Relaxed crystal structures

Pt2PbBi3 (Pm), relaxed in r2SCAN:
{"group": "Pm", "cell": {"a": 5.68, "b": 4.09, "c": 6.875, "beta": 90.68}, "sites": [["Pt", "1a", 0, 0, 0], ["Pt", "1b", 0.4929, 0.5, 0.5037], ["Pb", "1a", 0.7774, 0, 0.3573], ["Bi", "1a", 0.2054, 0, 0.6356], ["Bi", "1b", 0.2859, 0.5, 0.1381], ["Bi", "1b", 0.7111, 0.5, 0.8635]]}

BiPt2Te3 (P3m1), relaxed in r2SCAN:
{"group": "P3m1", "cell": {"a": 4.07, "c": 10.882}, "sites": [["Pt", "1a", 0, 0, 0], ["Pt", "1a", 0, 0, 0.49], ["Te", "1b", "1/3", "2/3", 0.1248], ["Te", "1c", "2/3", "1/3", 0.8745], ["Te", "1c", "2/3", "1/3", 0.3701], ["Bi", "1b", "1/3", "2/3", 0.6253]]}

Pt2Bi3Te (P3m1), relaxed in r2SCAN:
{"group": "P3m1", "cell": {"a": 4.137, "c": 10.996}, "sites": [["Pt", "1a", 0, 0, 0], ["Pt", "1a", 0, 0, 0.4901], ["Bi", "1b", "1/3", "2/3", 0.1259], ["Bi", "1c", "2/3", "1/3", 0.8735], ["Te", "1c", "2/3", "1/3", 0.3739], ["Bi", "1b", "1/3", "2/3", 0.62]]}

Pt2HgPb3 (P-6m2), relaxed in PBE:
{"group": "P-6m2", "cell": {"a": 4.671, "c": 8.304}, "sites": [["Pb", "1a", 0, 0, 0], ["Pt", "2h", "1/3", "2/3", 0.1647], ["Pb", "2i", "2/3", "1/3", 0.2843], ["Hg", "1d", "1/3", "2/3", 0.5]]}

LiPt2Bi3 (P-4m2), relaxed in PBE:
{"group": "P-4m2", "cell": {"a": 4.706, "c": 6.733}, "sites": [["Li", "1a", 0, 0, 0], ["Bi", "1b", 0.5, 0.5, 0], ["Bi", "1c", 0.5, 0.5, 0.5], ["Bi", "1d", 0, 0, 0.5], ["Pt", "2g", 0, 0.5, 0.2475]]}

LiPt2Bi3 (R3m), relaxed in r2SCAN:
{"group": "R3m", "cell": {"a": 4.556, "c": 23.945}, "sites": [["Pt", "3a", 0, 0, 0], ["Pt", "3a", 0, 0, 0.4957], ["Li", "3a", 0, 0, 0.1169], ["Bi", "3a", 0, 0, 0.382], ["Bi", "3a", 0, 0, 0.6189], ["Bi", "3a", 0, 0, 0.8577]]}

MgPt2Bi3 (R3m), relaxed in r2SCAN:
{"group": "R3m", "cell": {"a": 4.612, "c": 24.007}, "sites": [["Pt", "3a", 0, 0, 0], ["Pt", "3a", 0, 0, 0.4899], ["Mg", "3a", 0, 0, 0.1171], ["Bi", "3a", 0, 0, 0.3759], ["Bi", "3a", 0, 0, 0.6166], ["Bi", "3a", 0, 0, 0.8593]]}

NaPt2Bi3 (R3m), relaxed in r2SCAN:
{"group": "R3m", "cell": {"a": 4.753, "c": 22.991}, "sites": [["Pt", "3a", 0, 0, 0], ["Pt", "3a", 0, 0, 0.5097], ["Na", "3a", 0, 0, 0.1283], ["Bi", "3a", 0, 0, 0.3866], ["Bi", "3a", 0, 0, 0.6314], ["Bi", "3a", 0, 0, 0.8691]]}

W3IrPt2 (P-6m2), relaxed in r2SCAN:
{"group": "P-6m2", "cell": {"a": 2.798, "c": 13.472}, "sites": [["Ir", "1a", 0, 0, 0], ["Pt", "2g", 0, 0, 0.3321], ["W", "2h", "1/3", "2/3", 0.1643], ["W", "1d", "1/3", "2/3", 0.5]]}

PbPt2Te3 (P3m1), relaxed in PBE:
{"group": "P3m1", "cell": {"a": 4.117, "c": 10.899}, "sites": [["Pt", "1a", 0, 0, 0], ["Pt", "1a", 0, 0, 0.4818], ["Te", "1b", "1/3", "2/3", 0.1238], ["Te", "1c", "2/3", "1/3", 0.8752], ["Te", "1c", "2/3", "1/3", 0.3735], ["Pb", "1b", "1/3", "2/3", 0.6276]]}

Li3Pt2Bi (P-4m2), relaxed in PBE:
{"group": "P-4m2", "cell": {"a": 4.524, "c": 5.947}, "sites": [["Bi", "1a", 0, 0, 0], ["Li", "1b", 0.5, 0.5, 0], ["Li", "1c", 0.5, 0.5, 0.5], ["Li", "1d", 0, 0, 0.5], ["Pt", "2g", 0, 0.5, 0.2519]]}

LiPt2Bi3 (Fmm2), relaxed in PBE:
{"group": "Fmm2", "cell": {"a": 5.746, "b": 9.994, "c": 9.661}, "sites": [["Pt", "8b", 0.25, 0.25, 0.25], ["Li", "4a", 0, 0, 0.1809], ["Bi", "4a", 0, 0, 0.842], ["Bi", "8c", 0, 0.3377, 0.0055]]}

LiPt2Pb3 (R3m), relaxed in r2SCAN:
{"group": "R3m", "cell": {"a": 4.627, "c": 22.837}, "sites": [["Pt", "3a", 0, 0, 0], ["Pt", "3a", 0, 0, 0.503], ["Li", "3a", 0, 0, 0.124], ["Pb", "3a", 0, 0, 0.3836], ["Pb", "3a", 0, 0, 0.6268], ["Pb", "3a", 0, 0, 0.8644]]}

Pt2TlBi3 (Pm), relaxed in r2SCAN:
{"group": "Pm", "cell": {"a": 5.793, "b": 4.082, "c": 6.766, "beta": 90.95}, "sites": [["Pt", "1a", 0, 0, 0], ["Pt", "1b", 0.48, 0.5, 0.5121], ["Tl", "1a", 0.7623, 0, 0.3572], ["Bi", "1a", 0.1993, 0, 0.6302], ["Bi", "1b", 0.281, 0.5, 0.1391], ["Bi", "1b", 0.7101, 0.5, 0.8689]]}
